Relaxed point defects in TeO3 (R-3c)

Each is one defect in a periodic cell, named by the atoms that it adds and removes. Nearby atoms may have rearranged, and its site needn't be the most stable one. Unless it was free, the lattice is the bulk crystal's, which may come from another functional.

One O vacancy (O47Te16, charge +2), loosely relaxed in r2SCAN+rVV10:
63
Lattice="-4.9035 -8.4931 0 -9.8069 0 0 -4.9035 -2.831 -8.7191" pbc="T T T"
O -13.085 -5.774 -7.712
O -15.419 -9.964 -7.553
O -10.487 -9.924 -7.619
O -13.119 -8.429 -7.638
O -8.252 -8.386 -7.647
O -15.587 -7.217 -7.617
O -10.73 -7.168 -7.607
O -8.025 -5.67 -7.628
O -5.766 -4.132 -7.637
O -13.094 -2.976 -7.636
O -8.234 -2.949 -7.635
O -10.684 -4.109 -7.535
Te -12.343 -4.443 -6.695
Te -9.806 -8.484 -6.557
Te -14.686 -8.507 -6.543
Te -7.343 -4.244 -6.545
O -16.316 -8.67 -5.48
O -9.112 -7.073 -5.456
O -6.435 -5.545 -5.469
O -8.914 -4.358 -5.455
O -13.777 -4.323 -5.455
O -6.658 -2.829 -5.452
O -13.821 -9.795 -5.442
O -8.875 -9.831 -5.447
O -11.339 -8.609 -5.432
O -14.015 -7.081 -5.446
O -11.414 -5.488 -5.422
Te -9.783 -5.651 -4.359
Te -7.343 -1.421 -4.357
Te -14.71 -5.674 -4.345
Te -7.438 -9.716 -4.208
O -10.688 -1.548 -3.354
O -12.927 -8.493 -3.273
O -5.828 -6.993 -3.296
O -10.684 -6.943 -3.282
O -13.154 -5.775 -3.255
O -8.217 -5.732 -3.263
O -10.517 -4.198 -3.349
O -5.581 -4.238 -3.284
O -8.236 -2.719 -3.267
O -3.288 -2.69 -3.267
O -5.765 -1.536 -3.265
O -8.182 -8.39 -3.188
Te -12.247 -7.078 -2.18
Te -9.796 -2.857 -2.182
Te -4.92 -2.836 -2.16
Te -7.356 -7.014 -2.142
O -11.357 -8.383 -1.09
O -6.489 -8.379 -1.121
O -13.817 -7.195 -1.081
O -11.559 -5.66 -1.092
O -6.569 -5.661 -1.093
O -8.921 -4.197 -1.132
O -4.011 -4.128 -1.102
O -11.355 -2.942 -1.09
O -6.487 -2.945 -1.059
O -9.124 -1.409 -1.118
O -4.224 -1.423 -1.062
O -8.92 -7.128 -1.05
Te -9.796 -8.47 0.001
Te -4.921 -8.491 -0.024
Te -7.356 -4.313 -0.041
Te -12.248 -4.249 0

One Te vacancy (O48Te15, charge -6), loosely relaxed in r2SCAN+rVV10:
63
Lattice="-4.9035 -8.4931 0 -9.8069 0 0 -4.9035 -2.831 -8.7191" pbc="T T T"
O -15.416 -9.903 -7.616
O -10.55 -9.857 -7.638
O -13.14 -8.404 -7.618
O -8.199 -8.341 -7.604
O -15.573 -7.186 -7.623
O -10.71 -7.116 -7.623
O -12.932 -5.723 -7.603
O -8.098 -5.722 -7.623
O -10.616 -4.158 -7.628
O -5.807 -4.207 -7.635
O -13.07 -2.931 -7.646
O -8.294 -2.932 -7.603
Te -9.868 -8.581 -6.619
Te -7.25 -4.257 -6.619
Te -12.306 -4.152 -6.621
Te -14.71 -8.494 -6.545
O -13.846 -9.788 -5.458
O -8.892 -9.805 -5.452
O -16.261 -8.593 -5.458
O -14.02 -7.095 -5.46
O -9.212 -7.119 -5.473
O -11.366 -5.448 -5.475
O -13.854 -4.381 -5.451
O -8.841 -4.416 -5.475
O -11.381 -8.562 -5.355
O -6.507 -5.575 -5.356
O -11.535 -2.843 -5.362
O -6.672 -2.797 -5.448
Te -14.71 -5.663 -4.362
Te -9.806 -5.663 -4.362
Te -12.258 -1.416 -4.362
Te -7.355 -1.416 -4.362
O -8.079 -8.483 -3.362
O -13.107 -5.75 -3.368
O -8.231 -2.764 -3.367
O -12.94 -8.529 -3.275
O -5.759 -6.946 -3.274
O -10.401 -4.207 -3.25
O -5.593 -4.23 -3.264
O -3.352 -2.734 -3.266
O -10.721 -1.521 -3.272
O -5.767 -1.538 -3.267
O -10.772 -6.908 -3.248
O -8.246 -5.879 -3.249
Te -4.903 -2.831 -2.179
Te -7.307 -7.175 -2.102
Te -12.364 -7.069 -2.106
Te -9.745 -2.744 -2.104
O -11.318 -8.393 -1.121
O -6.542 -8.396 -1.079
O -8.997 -7.168 -1.095
O -13.807 -7.121 -1.09
O -11.517 -5.605 -1.1
O -6.681 -5.603 -1.121
O -8.903 -4.209 -1.101
O -4.041 -4.14 -1.101
O -11.415 -2.986 -1.12
O -6.473 -2.922 -1.106
O -9.065 -1.468 -1.085
O -4.197 -1.423 -1.108
Te -12.259 -4.247 -0.002
Te -7.355 -4.247 -0.002
Te -4.902 -0.001 -0.002

One Te vacancy (O48Te15, charge -5, atomic moments summing to 0.8 μB), relaxed in r2SCAN+rVV10:
63
Lattice="-4.9035 -8.4931 0 -9.8069 0 0 -4.9035 -2.831 -8.7191" pbc="T T T"
O -15.415 -9.904 -7.619
O -10.516 -9.899 -7.639
O -13.14 -8.4 -7.621
O -8.203 -8.347 -7.609
O -15.575 -7.183 -7.624
O -10.706 -7.154 -7.63
O -12.927 -5.714 -7.608
O -8.079 -5.71 -7.623
O -10.625 -4.156 -7.63
O -5.812 -4.147 -7.641
O -13.092 -2.934 -7.639
O -8.29 -2.928 -7.603
Te -9.852 -8.581 -6.606
Te -12.297 -4.161 -6.611
Te -7.268 -4.246 -6.605
Te -14.712 -8.494 -6.545
O -13.843 -9.786 -5.456
O -8.893 -9.814 -5.456
O -16.265 -8.594 -5.457
O -14.021 -7.093 -5.459
O -9.202 -7.116 -5.474
O -11.367 -5.459 -5.474
O -13.848 -4.381 -5.45
O -8.851 -4.409 -5.471
O -11.375 -8.574 -5.37
O -6.497 -5.565 -5.378
O -11.537 -2.841 -5.369
O -6.672 -2.798 -5.447
Te -14.71 -5.663 -4.362
Te -9.806 -5.663 -4.362
Te -12.258 -1.417 -4.362
Te -7.356 -1.417 -4.361
O -8.076 -8.485 -3.355
O -8.238 -2.754 -3.354
O -12.94 -8.527 -3.277
O -10.762 -6.918 -3.253
O -5.766 -6.944 -3.274
O -8.245 -5.867 -3.251
O -13.115 -5.758 -3.348
O -10.411 -4.211 -3.251
O -5.592 -4.233 -3.265
O -3.349 -2.731 -3.267
O -10.72 -1.513 -3.268
O -5.77 -1.54 -3.268
Te -4.902 -2.832 -2.178
Te -7.316 -7.164 -2.113
Te -12.346 -7.078 -2.118
Te -9.76 -2.747 -2.117
O -11.323 -8.397 -1.121
O -6.521 -8.391 -1.084
O -13.802 -7.175 -1.082
O -8.988 -7.17 -1.094
O -11.532 -5.615 -1.1
O -6.685 -5.612 -1.115
O -8.908 -4.175 -1.095
O -4.039 -4.143 -1.099
O -11.411 -2.979 -1.115
O -6.473 -2.926 -1.102
O -9.097 -1.43 -1.084
O -4.198 -1.422 -1.105
Te -12.258 -4.248 -0.003
Te -7.356 -4.248 -0.003
Te -4.903 -0.001 -0.002

One interstitial O atom (O49Te16, charge -2), loosely relaxed in r2SCAN+rVV10:
65
Lattice="-4.9035 -8.4931 0 -9.8069 0 0 -4.9035 -2.831 -8.7191" pbc="T T T"
Te -14.732 -11.3 -8.672
Te -12.265 -7.082 -8.699
Te -7.382 -7.049 -8.68
Te -14.709 -2.879 -8.655
O -5.977 -4.187 -7.802
O -10.66 -7.297 -7.698
O -13.109 -3.022 -7.653
O -10.5 -9.958 -7.556
O -15.404 -9.842 -7.62
O -13.164 -8.385 -7.62
O -8.241 -8.384 -7.608
O -15.616 -7.14 -7.593
O -12.946 -5.714 -7.588
O -8.084 -5.673 -7.55
O -10.787 -4.034 -7.642
O -8.274 -2.939 -7.57
Te -14.73 -8.453 -6.511
Te -9.804 -8.508 -6.511
Te -7.353 -4.238 -6.482
Te -12.363 -4.318 -6.37
O -10.854 -5.583 -5.923
O -14.289 -4.168 -5.848
O -13.851 -9.764 -5.42
O -8.929 -9.815 -5.435
O -16.303 -8.602 -5.436
O -11.39 -8.576 -5.434
O -14.036 -7.071 -5.43
O -6.498 -5.522 -5.377
O -11.584 -2.791 -5.448
O -6.679 -2.758 -5.446
O -9.05 -7.185 -5.344
O -8.817 -4.29 -5.309
O -12.636 -5.14 -4.633
Te -9.804 -5.672 -4.392
Te -14.563 -5.495 -4.419
Te -12.28 -9.871 -4.335
Te -2.456 -1.413 -4.342
O -5.867 -6.898 -3.375
O -10.823 -6.895 -3.319
O -10.499 -4.241 -3.285
O -5.591 -4.165 -3.272
O -3.37 -2.708 -3.267
O -12.976 -8.468 -3.248
O -8.043 -8.534 -3.218
O -8.321 -5.791 -3.21
O -8.233 -2.686 -3.231
O -10.697 -1.532 -3.247
O -5.806 -1.48 -3.24
O -13.555 -5.838 -2.758
Te -7.316 -7.069 -2.2
Te -9.82 -2.847 -2.172
Te -12.311 -7.046 -2.122
Te -4.923 -2.79 -2.147
O -11.348 -8.33 -1.119
O -6.44 -8.341 -1.086
O -8.898 -7.208 -1.078
O -6.681 -5.633 -1.099
O -8.941 -4.138 -1.07
O -11.414 -2.968 -1.12
O -6.495 -2.928 -1.065
O -9.148 -1.454 -1.071
O -4.232 -1.391 -1.059
O -11.581 -5.637 -1.027
O -4.057 -4.043 -1.001
O -13.801 -7.269 -0.943

One interstitial O atom (O49Te16, charge -1, atomic moments summing to 0.9 μB), loosely relaxed in r2SCAN+rVV10:
65
Lattice="-4.9035 -8.4931 0 -9.8069 0 0 -4.9035 -2.831 -8.7191" pbc="T T T"
Te -14.738 -11.303 -8.682
Te -12.27 -7.076 -8.693
Te -7.383 -7.051 -8.688
Te -4.92 -2.852 -8.679
O -10.658 -7.274 -7.694
O -5.89 -4.17 -7.712
O -15.41 -9.858 -7.621
O -10.504 -9.941 -7.573
O -13.167 -8.37 -7.606
O -8.242 -8.385 -7.617
O -15.618 -7.152 -7.599
O -12.959 -5.687 -7.581
O -8.075 -5.658 -7.576
O -10.774 -4.06 -7.619
O -13.145 -2.974 -7.638
O -8.269 -2.938 -7.593
Te -14.74 -8.46 -6.512
Te -9.801 -8.5 -6.513
Te -7.36 -4.231 -6.5
Te -12.354 -4.259 -6.437
O -10.906 -5.683 -5.86
O -14.223 -4.145 -5.665
O -11.583 -2.783 -5.46
O -13.851 -9.759 -5.422
O -8.937 -9.813 -5.432
O -16.306 -8.598 -5.43
O -11.385 -8.576 -5.436
O -9.021 -7.173 -5.356
O -14.048 -7.059 -5.425
O -6.525 -5.536 -5.395
O -8.862 -4.311 -5.363
O -6.691 -2.772 -5.445
O -12.473 -5.18 -4.761
Te -9.762 -5.684 -4.362
Te -4.86 -5.56 -4.388
Te -12.276 -9.871 -4.341
Te -2.467 -1.411 -4.339
O -12.974 -8.455 -3.258
O -10.796 -6.909 -3.309
O -5.852 -6.928 -3.328
O -10.483 -4.252 -3.281
O -3.374 -2.723 -3.268
O -8.053 -8.523 -3.217
O -8.275 -5.772 -3.205
O -5.631 -4.198 -3.242
O -8.243 -2.684 -3.242
O -10.706 -1.534 -3.249
O -5.81 -1.49 -3.241
O -13.47 -5.768 -2.871
Te -7.334 -7.076 -2.173
Te -9.82 -2.839 -2.169
Te -4.935 -2.805 -2.151
Te -12.303 -7.048 -2.133
O -6.472 -8.368 -1.074
O -11.377 -8.341 -1.096
O -8.923 -7.2 -1.081
O -6.687 -5.652 -1.072
O -8.94 -4.129 -1.065
O -11.405 -2.956 -1.105
O -6.503 -2.925 -1.057
O -9.147 -1.431 -1.071
O -4.248 -1.396 -1.061
O -13.835 -7.233 -1.003
O -11.588 -5.639 -1.047
O -4.058 -4.058 -1.014

One interstitial Te atom (O48Te17, charge +6), loosely relaxed in r2SCAN+rVV10:
65
Lattice="-4.9035 -8.4931 0 -9.8069 0 0 -4.9035 -2.831 -8.7191" pbc="T T T"
Te -9.892 -11.272 -8.718
Te -7.382 -7.082 -8.685
O -8.293 -8.416 -7.671
O -15.577 -7.206 -7.674
O -8.083 -5.629 -7.67
O -15.447 -9.982 -7.577
O -10.601 -9.912 -7.626
O -13.127 -8.455 -7.622
O -10.76 -7.144 -7.581
O -13.09 -5.731 -7.64
O -10.604 -4.208 -7.632
O -5.747 -4.128 -7.58
O -8.224 -2.884 -7.625
O -13.164 -2.822 -7.636
Te -12.286 -4.255 -6.891
Te -14.701 -8.508 -6.58
Te -9.861 -8.522 -6.579
Te -7.391 -4.216 -6.578
O -16.309 -8.489 -5.524
O -9.039 -7.136 -5.526
O -6.6 -5.62 -5.529
O -13.88 -9.78 -5.422
O -8.917 -9.809 -5.445
O -11.37 -8.594 -5.419
O -14.058 -7.048 -5.441
O -8.975 -4.385 -5.439
O -6.698 -2.865 -5.424
O -11.443 -5.417 -5.319
O -13.714 -4.399 -5.32
O -11.698 -2.937 -5.318
Te -7.362 -9.651 -4.381
Te -9.614 -5.817 -4.38
Te -5.17 -5.784 -4.38
Te -7.381 -1.42 -4.374
Te -12.286 -4.252 -3.977
O -12.954 -8.469 -3.259
O -10.719 -6.949 -3.309
O -5.598 -4.256 -3.32
O -8.299 -2.725 -3.254
O -10.729 -1.551 -3.317
O -5.793 -1.568 -3.259
O -8.165 -8.434 -3.225
O -5.824 -7.088 -3.222
O -13.206 -5.756 -3.246
O -8.153 -5.737 -3.228
O -10.521 -4.299 -3.248
O -3.325 -2.706 -3.25
Te -12.217 -7.196 -2.068
Te -7.383 -7.086 -2.086
Te -5.061 -2.839 -2.067
Te -9.771 -2.719 -2.066
O -11.605 -5.638 -1.165
O -4.024 -4.146 -1.163
O -11.423 -2.965 -1.164
O -6.544 -8.454 -1.086
O -13.863 -7.164 -1.101
O -8.987 -7.121 -1.084
O -6.613 -5.67 -1.09
O -8.976 -4.162 -1.102
O -4.213 -1.424 -1.103
O -11.368 -8.488 -1.023
O -6.608 -2.928 -1.025
O -9.072 -1.335 -1.025
Te -9.756 -8.477 0.001
Te -7.402 -4.333 -0.002

One interstitial Te atom (O48Te17, charge +4), loosely relaxed in r2SCAN+rVV10:
65
Lattice="-4.9035 -8.4931 0 -9.8069 0 0 -4.9035 -2.831 -8.7191" pbc="T T T"
Te -14.73 -11.309 -8.698
Te -7.361 -7.099 -8.697
Te -14.69 -2.824 -8.695
O -13.169 -8.397 -7.734
O -10.663 -7.209 -7.735
O -12.947 -5.634 -7.733
O -15.449 -9.911 -7.645
O -10.55 -9.929 -7.627
O -8.212 -8.423 -7.643
O -15.576 -7.137 -7.637
O -8.064 -5.7 -7.562
O -10.653 -4.176 -7.635
O -5.748 -4.137 -7.563
O -13.118 -2.903 -7.644
O -8.261 -2.909 -7.562
Te -14.723 -8.503 -6.605
Te -9.793 -8.499 -6.603
Te -12.262 -4.232 -6.603
Te -7.358 -4.246 -6.617
O -13.805 -9.756 -5.501
O -8.962 -9.807 -5.483
O -16.272 -8.564 -5.484
O -11.388 -8.51 -5.542
O -13.938 -7.109 -5.544
O -9.164 -7.073 -5.501
O -11.452 -5.606 -5.542
O -13.807 -4.395 -5.5
O -11.539 -2.854 -5.485
O -6.481 -5.398 -5.221
O -8.794 -4.427 -5.222
O -6.791 -2.907 -5.222
Te -17.162 -9.909 -4.465
Te -12.258 -9.684 -4.398
Te -14.518 -5.773 -4.397
Te -10.002 -5.775 -4.396
Te -7.356 -4.247 -3.43
O -8.073 -8.56 -3.304
O -13.006 -8.409 -3.25
O -10.739 -7.062 -3.253
O -5.792 -6.945 -3.29
O -8.388 -6.045 -3.298
O -13.038 -5.769 -3.252
O -10.475 -4.255 -3.291
O -5.284 -4.25 -3.296
O -3.265 -2.713 -3.304
O -8.392 -2.452 -3.296
O -10.734 -1.469 -3.301
O -5.801 -1.544 -3.292
Te -7.342 -7.266 -2.153
Te -9.977 -2.748 -2.152
Te -4.749 -2.725 -2.153
Te -12.261 -7.077 -2.085
O -6.764 -5.604 -1.323
O -8.833 -4.079 -1.323
O -6.474 -3.046 -1.321
O -11.388 -8.429 -1.078
O -13.868 -7.155 -1.076
O -8.911 -7.22 -1.075
O -11.524 -5.641 -1.081
O -4.006 -4.104 -1.071
O -9.154 -1.408 -1.075
O -6.481 -8.471 -1.026
O -11.456 -2.89 -1.031
O -4.132 -1.372 -1.029
Te -7.356 -4.246 -0.017

One interstitial Te atom (O48Te17, charge +5, atomic moments summing to 0.9 μB), loosely relaxed in r2SCAN+rVV10:
65
Lattice="-4.9035 -8.4931 0 -9.8069 0 0 -4.9035 -2.831 -8.7191" pbc="T T T"
Te -9.865 -11.298 -8.697
Te -12.297 -7.124 -8.698
Te -9.79 -2.825 -8.697
O -8.293 -8.405 -7.716
O -15.589 -7.215 -7.717
O -8.071 -5.638 -7.715
O -15.468 -9.955 -7.599
O -10.58 -9.918 -7.629
O -13.137 -8.435 -7.628
O -10.723 -7.141 -7.606
O -13.03 -5.715 -7.574
O -10.647 -4.169 -7.577
O -5.763 -4.163 -7.607
O -13.179 -2.878 -7.575
O -8.236 -2.901 -7.63
Te -12.284 -4.251 -6.714
Te -14.715 -8.501 -6.592
Te -9.847 -8.515 -6.593
Te -7.39 -4.234 -6.593
O -13.889 -9.793 -5.452
O -8.915 -9.777 -5.477
O -11.379 -8.583 -5.452
O -16.315 -8.502 -5.535
O -14.087 -7.06 -5.476
O -9.05 -7.124 -5.536
O -6.585 -5.617 -5.537
O -8.948 -4.405 -5.476
O -6.681 -2.868 -5.454
O -11.434 -5.391 -5.222
O -13.697 -4.417 -5.221
O -11.719 -2.941 -5.221
Te -12.284 -9.916 -4.428
Te -7.368 -9.659 -4.385
Te -9.621 -5.805 -4.383
Te -5.157 -5.783 -4.383
Te -12.284 -4.252 -3.667
O -12.976 -8.526 -3.278
O -10.714 -6.952 -3.291
O -13.275 -5.958 -3.293
O -10.311 -4.263 -3.289
O -5.602 -4.266 -3.292
O -8.241 -2.718 -3.276
O -3.463 -2.544 -3.295
O -10.734 -1.543 -3.293
O -5.831 -1.52 -3.277
O -8.144 -8.421 -3.227
O -5.847 -7.078 -3.231
O -8.154 -5.758 -3.232
Te -12.241 -7.244 -2.106
Te -7.382 -7.082 -2.067
Te -5.092 -2.794 -2.104
Te -9.717 -2.716 -2.104
O -11.657 -5.61 -1.283
O -3.974 -4.115 -1.282
O -11.421 -3.02 -1.28
O -6.521 -8.441 -1.07
O -13.845 -7.204 -1.078
O -8.99 -7.146 -1.069
O -6.634 -5.653 -1.073
O -8.951 -4.124 -1.073
O -4.254 -1.42 -1.078
O -11.394 -8.485 -1.012
O -6.595 -2.905 -1.016
O -9.06 -1.358 -1.014
Te -2.478 -4.252 -0.01

One interstitial Te atom (O48Te17, charge +3, atomic moments summing to 0.9 μB), loosely relaxed in r2SCAN+rVV10:
65
Lattice="-4.9035 -8.4931 0 -9.8069 0 0 -4.9035 -2.831 -8.7191" pbc="T T T"
Te -14.729 -11.308 -8.698
Te -7.364 -7.1 -8.7
Te -14.686 -2.823 -8.695
O -13.173 -8.397 -7.734
O -10.656 -7.207 -7.734
O -12.949 -5.625 -7.736
O -15.454 -9.912 -7.645
O -10.547 -9.926 -7.629
O -8.213 -8.427 -7.645
O -15.582 -7.14 -7.636
O -8.068 -5.709 -7.572
O -10.652 -4.172 -7.632
O -5.734 -4.135 -7.569
O -13.111 -2.897 -7.643
O -8.267 -2.896 -7.569
Te -14.723 -8.503 -6.605
Te -9.793 -8.496 -6.603
Te -12.263 -4.232 -6.602
Te -7.356 -4.246 -6.63
O -11.393 -8.5 -5.554
O -13.933 -7.109 -5.557
O -11.458 -5.62 -5.558
O -13.814 -9.75 -5.495
O -8.963 -9.812 -5.487
O -16.279 -8.564 -5.487
O -9.161 -7.083 -5.496
O -13.798 -4.392 -5.495
O -11.536 -2.853 -5.482
O -6.463 -5.395 -5.225
O -8.8 -4.445 -5.228
O -6.804 -2.895 -5.231
Te -17.164 -9.908 -4.463
Te -12.256 -9.678 -4.396
Te -14.513 -5.778 -4.392
Te -10.01 -5.777 -4.396
Te -7.361 -4.249 -3.452
O -8.086 -8.571 -3.3
O -13.017 -8.397 -3.25
O -10.741 -7.079 -3.254
O -5.792 -6.949 -3.284
O -8.39 -6.053 -3.3
O -13.021 -5.762 -3.251
O -10.465 -4.257 -3.285
O -5.281 -4.243 -3.294
O -3.255 -2.718 -3.301
O -8.398 -2.446 -3.297
O -10.739 -1.452 -3.299
O -5.797 -1.542 -3.283
Te -7.34 -7.271 -2.152
Te -9.98 -2.746 -2.151
Te -4.749 -2.723 -2.152
Te -12.26 -7.077 -2.085
O -6.77 -5.614 -1.311
O -8.834 -4.067 -1.305
O -6.462 -3.045 -1.308
O -11.393 -8.432 -1.075
O -8.922 -7.225 -1.082
O -13.866 -7.148 -1.073
O -11.519 -5.645 -1.076
O -4.001 -4.118 -1.083
O -9.152 -1.396 -1.084
O -6.486 -8.477 -1.01
O -11.461 -2.885 -1.019
O -4.123 -1.378 -1.013
Te -7.354 -4.246 -0.019

O in place of one Te atom (O49Te15, charge +2, atomic moments summing to 1.8 μB), loosely relaxed in r2SCAN+rVV10:
64
Lattice="-4.9035 -8.4931 0 -9.8069 0 0 -4.9035 -2.831 -8.7191" pbc="T T T"
Te -17.16 -7.107 -8.694
O -12.964 -3.017 -7.815
O -15.371 -9.931 -7.653
O -8.246 -8.453 -7.669
O -13.126 -8.416 -7.657
O -10.652 -7.311 -7.688
O -12.936 -5.693 -7.687
O -8.008 -5.639 -7.669
O -5.8 -3.878 -7.671
O -8.212 -2.947 -7.651
O -10.543 -10.041 -7.632
O -15.593 -7.213 -7.625
O -10.606 -4.181 -7.649
O -5.076 -2.837 -7.135
Te -14.686 -8.522 -6.554
Te -12.218 -4.252 -6.607
Te -9.797 -8.56 -6.545
Te -7.411 -4.244 -6.502
O -11.388 -5.637 -5.55
O -8.906 -9.844 -5.457
O -16.252 -8.639 -5.452
O -14.001 -7.099 -5.47
O -9.066 -7.127 -5.509
O -6.458 -5.553 -5.486
O -13.788 -4.366 -5.497
O -13.818 -9.82 -5.434
O -11.364 -8.614 -5.433
O -8.976 -4.366 -5.44
O -11.509 -2.884 -5.422
O -6.741 -2.891 -5.337
Te -9.845 -5.757 -4.47
Te -14.674 -5.653 -4.418
Te -12.229 -1.46 -4.389
Te -12.259 -9.901 -4.341
O -7.986 -8.527 -3.267
O -10.647 -7.043 -3.31
O -5.785 -6.958 -3.339
O -13.105 -5.794 -3.302
O -8.294 -5.736 -3.338
O -10.618 -4.399 -3.342
O -5.548 -4.275 -3.281
O -3.299 -2.736 -3.275
O -5.789 -1.544 -3.267
O -12.973 -8.515 -3.229
O -10.638 -1.581 -3.243
O -8.231 -2.672 -3.117
Te -7.372 -7.002 -2.3
Te -9.89 -3.059 -2.315
Te -12.205 -7.086 -2.235
Te -4.88 -2.848 -2.195
O -14.669 -8.412 -1.279
O -14.017 -7.168 -1.153
O -11.371 -8.376 -1.111
O -6.18 -8.315 -1.136
O -8.825 -7.23 -1.099
O -11.581 -5.695 -1.09
O -6.668 -5.664 -1.144
O -8.957 -4.139 -1.083
O -3.962 -4.148 -1.119
O -6.433 -2.974 -1.084
O -11.306 -2.918 -1.061
O -4.186 -1.413 -1.134
Te -7.337 -4.27 -0.009
Te -4.875 -0.022 -0.021

O in place of one Te atom (O49Te15, charge +4, atomic moments summing to 3.5 μB), loosely relaxed in r2SCAN+rVV10:
64
Lattice="-4.9035 -8.4931 0 -9.8069 0 0 -4.9035 -2.831 -8.7191" pbc="T T T"
Te -17.17 -7.104 -8.716
O -15.344 -9.938 -7.662
O -8.301 -8.467 -7.7
O -13.121 -8.366 -7.651
O -10.672 -7.264 -7.669
O -12.953 -5.588 -7.75
O -8.014 -5.639 -7.67
O -5.735 -3.918 -7.656
O -8.201 -2.971 -7.651
O -15.615 -7.223 -7.636
O -10.614 -4.207 -7.633
O -10.72 -10.111 -7.541
O -5.057 -2.77 -7.455
O -12.64 -2.697 -7.487
Te -14.689 -8.513 -6.56
Te -9.794 -8.49 -6.518
Te -12.142 -4.403 -6.512
Te -7.46 -4.263 -6.476
O -8.924 -9.857 -5.499
O -13.81 -9.816 -5.457
O -16.279 -8.651 -5.483
O -11.366 -8.61 -5.452
O -14.003 -7.076 -5.488
O -9.017 -7.113 -5.474
O -11.365 -5.753 -5.471
O -6.442 -5.547 -5.525
O -13.758 -4.357 -5.514
O -11.515 -2.87 -5.481
O -9.016 -4.38 -5.417
O -6.714 -2.893 -5.383
Te -17.162 -9.912 -4.373
Te -9.799 -5.784 -4.388
Te -14.68 -5.66 -4.409
Te -7.36 -1.419 -4.354
O -10.638 -4.4 -3.359
O -12.964 -8.509 -3.253
O -8.021 -8.502 -3.265
O -10.61 -7.08 -3.258
O -5.796 -6.968 -3.345
O -13.12 -5.802 -3.28
O -8.254 -5.71 -3.292
O -5.558 -4.268 -3.308
O -3.308 -2.732 -3.301
O -10.646 -1.589 -3.293
O -5.795 -1.537 -3.277
O -8.246 -2.687 -3.146
Te -7.356 -7.012 -2.267
Te -9.905 -3.05 -2.327
Te -12.203 -7.099 -2.23
Te -4.888 -2.848 -2.208
O -14.694 -8.462 -1.393
O -6.196 -8.363 -1.148
O -14.023 -7.266 -1.115
O -8.82 -7.225 -1.079
O -11.595 -5.712 -1.084
O -6.642 -5.679 -1.117
O -8.971 -4.124 -1.083
O -3.98 -4.143 -1.127
O -6.448 -2.965 -1.105
O -11.324 -2.911 -1.082
O -4.197 -1.412 -1.142
O -11.445 -8.396 -1.026
Te -7.342 -4.258 -0.041
Te -4.869 -0.032 -0.026

O in place of one Te atom (O49Te15, charge -2, atomic moments summing to 1.7 μB), loosely relaxed in r2SCAN+rVV10:
64
Lattice="-4.9035 -8.4931 0 -9.8069 0 0 -4.9035 -2.831 -8.7191" pbc="T T T"
O -14.636 -3.385 -8.163
O -15.391 -9.909 -7.624
O -10.624 -9.788 -7.624
O -13.135 -8.371 -7.625
O -8.238 -8.316 -7.628
O -15.576 -7.189 -7.637
O -10.718 -7.071 -7.621
O -12.964 -5.667 -7.648
O -7.982 -5.613 -7.647
O -10.72 -4.112 -7.637
O -8.22 -2.955 -7.647
O -5.574 -4.362 -7.54
O -13.387 -2.998 -7.496
Te -9.884 -8.514 -6.603
Te -14.702 -8.483 -6.547
Te -12.267 -4.299 -6.52
Te -7.358 -4.215 -6.499
O -13.82 -9.79 -5.479
O -8.926 -9.768 -5.455
O -16.27 -8.604 -5.473
O -14.025 -7.061 -5.471
O -9.164 -7.089 -5.475
O -8.93 -4.399 -5.451
O -11.615 -2.821 -5.506
O -6.637 -2.788 -5.47
O -11.372 -5.551 -5.427
O -6.482 -5.537 -5.428
O -13.826 -4.378 -5.418
O -11.388 -8.519 -5.346
Te -12.259 -9.87 -4.362
Te -7.38 -9.894 -4.379
Te -9.804 -5.72 -4.314
Te -4.901 -5.666 -4.346
O -8.23 -2.762 -3.389
O -12.986 -8.503 -3.27
O -8.051 -8.486 -3.3
O -5.772 -6.962 -3.312
O -13.119 -5.76 -3.32
O -8.222 -5.841 -3.26
O -10.463 -4.251 -3.278
O -5.594 -4.232 -3.282
O -3.349 -2.717 -3.275
O -10.712 -1.571 -3.33
O -5.787 -1.515 -3.264
O -10.741 -6.96 -3.201
Te -9.765 -2.815 -2.189
Te -4.912 -2.821 -2.189
Te -12.365 -7.085 -2.125
Te -7.291 -7.129 -2.134
O -8.965 -1.474 -1.228
O -6.346 -8.331 -1.134
O -13.896 -7.181 -1.067
O -8.92 -7.19 -1.08
O -11.587 -5.643 -1.09
O -6.655 -5.608 -1.139
O -8.913 -4.198 -1.118
O -4.022 -4.097 -1.088
O -11.353 -2.943 -1.093
O -6.484 -2.921 -1.118
O -4.221 -1.406 -1.093
O -11.395 -8.37 -1.049
Te -9.814 -8.48 -0.013
Te -12.247 -4.232 -0.004
Te -7.351 -4.249 -0.025
